Relaxed point defects in CuGaOS (P21/c)

Each is one defect in a periodic cell, named by the atoms that it adds and removes. Nearby atoms may have rearranged, and its site needn't be the most stable one. Unless it was free, the lattice is the bulk crystal's, which may come from another functional.

One interstitial Co atom (CoCu16Ga16O16S16, charge -1), loosely relaxed in r2SCAN:
65
Lattice="0 10.508 0 8.5968 5.254 -5.4468 -0.1543 0 -11.7668" pbc="T T T"
Cu 8.333 9.158 -16.998
S 7.197 10.78 -15.806
S 7.197 5.224 -15.699
Cu 7.972 14.406 -14.054
Cu 8.331 6.367 -14.007
O 4.252 4.095 -13.804
O 4.476 9.48 -13.756
Ga 3.179 5.648 -13.545
Ga 3.272 10.94 -13.477
S 7.324 8.116 -12.912
S 7.074 12.902 -12.716
Ga 5.159 8.27 -12.521
Ga 4.898 3.25 -12.258
O 3.935 6.823 -12.316
O 3.875 12.084 -12.17
Cu 0.146 6.637 -11.906
Cu -0.146 9.236 -11.728
Cu 8.491 9.203 -11.23
Co 6.813 14.49 -11.204
O 3.675 3.778 -10.822
O 4.5 8.818 -10.824
Ga 2.993 2.065 -10.558
Ga 3.316 7.323 -10.58
S 1.201 7.931 -10.327
S 7.097 5.857 -10.173
S 0.88 2.408 -10.1
S 7.265 10.601 -9.882
Ga 5.042 4.48 -9.715
Ga 5.153 10.04 -9.597
O 4.013 6.174 -9.33
O 3.888 11.465 -9.337
Cu -0.09 4.268 -8.948
Cu 7.453 14.455 -8.851
Cu 0.212 6.765 -8.69
Cu 8.411 9.169 -8.518
Cu 8.447 11.74 -8.225
O 4.383 4.102 -7.904
O 4.549 9.456 -7.883
Ga 3.34 5.66 -7.661
Ga 3.313 10.883 -7.63
S 1.225 10.254 -7.329
S 1.19 5.332 -7.24
S 7.353 13.304 -6.952
S 7.408 7.869 -6.938
Ga 5.181 13.523 -6.655
Ga 5.29 8.292 -6.638
O 4.082 6.824 -6.4
O 4.031 12.03 -6.365
Cu 0.149 1.36 -6.086
Cu 0.081 7.106 -5.82
Cu 0.701 9.571 -5.206
O 4.56 3.583 -4.955
O 4.631 8.843 -4.927
Ga 3.373 2.134 -4.676
Ga 3.452 7.361 -4.696
S 1.255 2.622 -4.42
S 1.379 7.799 -4.111
Ga 5.3 10.052 -3.678
Ga 5.251 4.67 -3.624
O 4.117 6.196 -3.428
O 4.051 11.479 -3.426
Cu 0.24 0.828 -3.285
S 1.293 10.408 -1.556
S 1.225 5.077 -1.474
Cu 0.251 1.351 -0.193

One interstitial Co atom (CoCu16Ga16O16S16, atomic moments summing to 1.1 μB), relaxed in r2SCAN:
65
Lattice="0 10.508 0 8.5968 5.254 -5.4468 -0.1543 0 -11.7668" pbc="T T T"
Cu 8.307 9.16 -16.978
S 7.163 5.258 -15.712
S 7.195 10.712 -15.727
Cu 8.368 9.339 -14.273
Cu 8.276 14.381 -14.233
Cu 8.253 6.429 -14.063
O 4.32 4.151 -13.769
O 4.432 9.49 -13.786
Ga 3.168 5.644 -13.517
Ga 3.261 10.974 -13.496
S 7.244 7.968 -12.767
S 7.124 13.059 -12.804
Ga 5.08 8.291 -12.54
Ga 4.981 3.229 -12.284
O 3.877 6.845 -12.291
O 3.898 12.104 -12.191
Cu 8.403 9.209 -11.247
Co 6.974 14.511 -11.115
O 3.781 3.802 -10.868
O 4.429 8.879 -10.851
Ga 3.023 2.111 -10.583
Ga 3.247 7.396 -10.578
S 1.113 7.885 -10.341
S 0.905 2.41 -10.154
S 7.244 10.606 -9.873
Ga 5.014 4.643 -9.731
S 7.117 5.667 -9.721
Ga 5.125 10.07 -9.625
O 3.948 6.249 -9.332
O 3.913 11.527 -9.349
Cu 8.368 14.547 -8.753
Cu 0.166 6.6 -8.743
Cu 8.454 9.134 -8.523
Cu 8.373 11.64 -8.149
O 4.442 4.172 -7.943
O 4.51 9.477 -7.916
Ga 3.319 5.675 -7.657
Ga 3.331 10.948 -7.651
S 1.217 10.364 -7.411
S 1.183 5.233 -7.273
S 7.362 13.302 -6.992
S 7.375 7.937 -6.889
Ga 5.228 8.312 -6.664
Ga 5.2 13.579 -6.677
O 4.039 6.841 -6.394
O 4.046 12.083 -6.389
Cu -0.043 1.089 -5.924
Cu 0.014 6.866 -5.948
Cu 1.006 9.279 -5.559
Cu 8.498 14.461 -5.385
O 4.536 3.631 -4.978
O 4.575 8.877 -4.949
Ga 3.361 2.168 -4.709
Ga 3.426 7.387 -4.683
S 1.21 2.589 -4.534
S 1.273 7.64 -4.189
Ga 5.261 10.071 -3.698
Ga 5.221 4.715 -3.639
O 4.075 6.226 -3.41
O 4.031 11.514 -3.447
Cu 0.296 1.294 -2.923
S 1.296 10.357 -1.53
S 1.224 5.046 -1.449
Cu 0.17 1.289 -0.178
Cu 0.161 6.582 -0.149

One interstitial Co atom (CoCu16Ga16O16S16, charge +2, atomic moments summing to 1 μB), loosely relaxed in r2SCAN:
65
Lattice="0 10.508 0 8.5968 5.254 -5.4468 -0.1543 0 -11.7668" pbc="T T T"
S 7.154 5.354 -15.788
S 7.23 10.438 -15.762
Cu 8.366 6.667 -14.353
Cu 8.412 14.631 -14.271
Cu 8.21 9.14 -14.196
O 4.432 9.516 -13.775
O 4.412 4.25 -13.701
Ga 3.223 5.707 -13.453
Ga 3.198 10.943 -13.511
S 7.199 13.061 -13.135
S 7.222 7.838 -12.61
Ga 5.082 8.351 -12.498
Ga 5.067 13.588 -12.403
O 3.883 6.899 -12.211
O 3.828 12.128 -12.25
Cu -0.097 6.59 -11.638
Cu 8.313 9.313 -11.169
Cu 8.393 6.33 -11.046
O 4.135 3.768 -10.853
Co 7.055 12.981 -10.926
O 4.411 8.953 -10.819
Ga 3.056 2.22 -10.617
S 0.912 2.664 -10.456
Ga 3.246 7.481 -10.52
S 1.105 7.894 -10.175
S 7.166 4.691 -10.104
S 7.105 10.865 -10.049
Ga 5.028 4.797 -9.597
Ga 5.039 10.18 -9.607
O 3.984 6.339 -9.263
O 3.825 11.618 -9.34
Cu 0.121 6.381 -8.739
Cu 8.356 14.47 -8.335
O 4.454 9.59 -7.894
O 4.545 4.27 -7.849
Ga 3.352 5.717 -7.577
Ga 3.268 11.046 -7.627
S 1.283 4.949 -7.388
S 1.093 10.767 -7.392
S 7.246 7.805 -7.209
S 7.314 13.047 -6.859
Ga 5.188 8.397 -6.68
Ga 5.204 13.608 -6.584
O 4.025 6.911 -6.36
Cu 0.503 8.874 -6.432
O 3.973 12.167 -6.353
Cu 0.708 6.441 -5.904
Cu 8.552 6.576 -5.678
Cu 8.34 9.176 -5.679
Cu 8.423 14.392 -5.354
O 4.589 8.934 -4.954
O 4.495 3.676 -4.905
Ga 3.3 2.22 -4.679
Ga 3.442 7.463 -4.648
S 1.115 2.631 -4.463
S 1.306 8.038 -4.463
Ga 5.231 10.125 -3.694
Ga 5.212 4.799 -3.625
O 4.048 6.288 -3.377
O 3.976 11.537 -3.44
Cu 0.051 6.534 -3.186
Cu 0.395 1.19 -2.939
Cu 0.255 3.872 -2.785
S 1.186 5.437 -1.516
S 1.241 10.305 -1.438
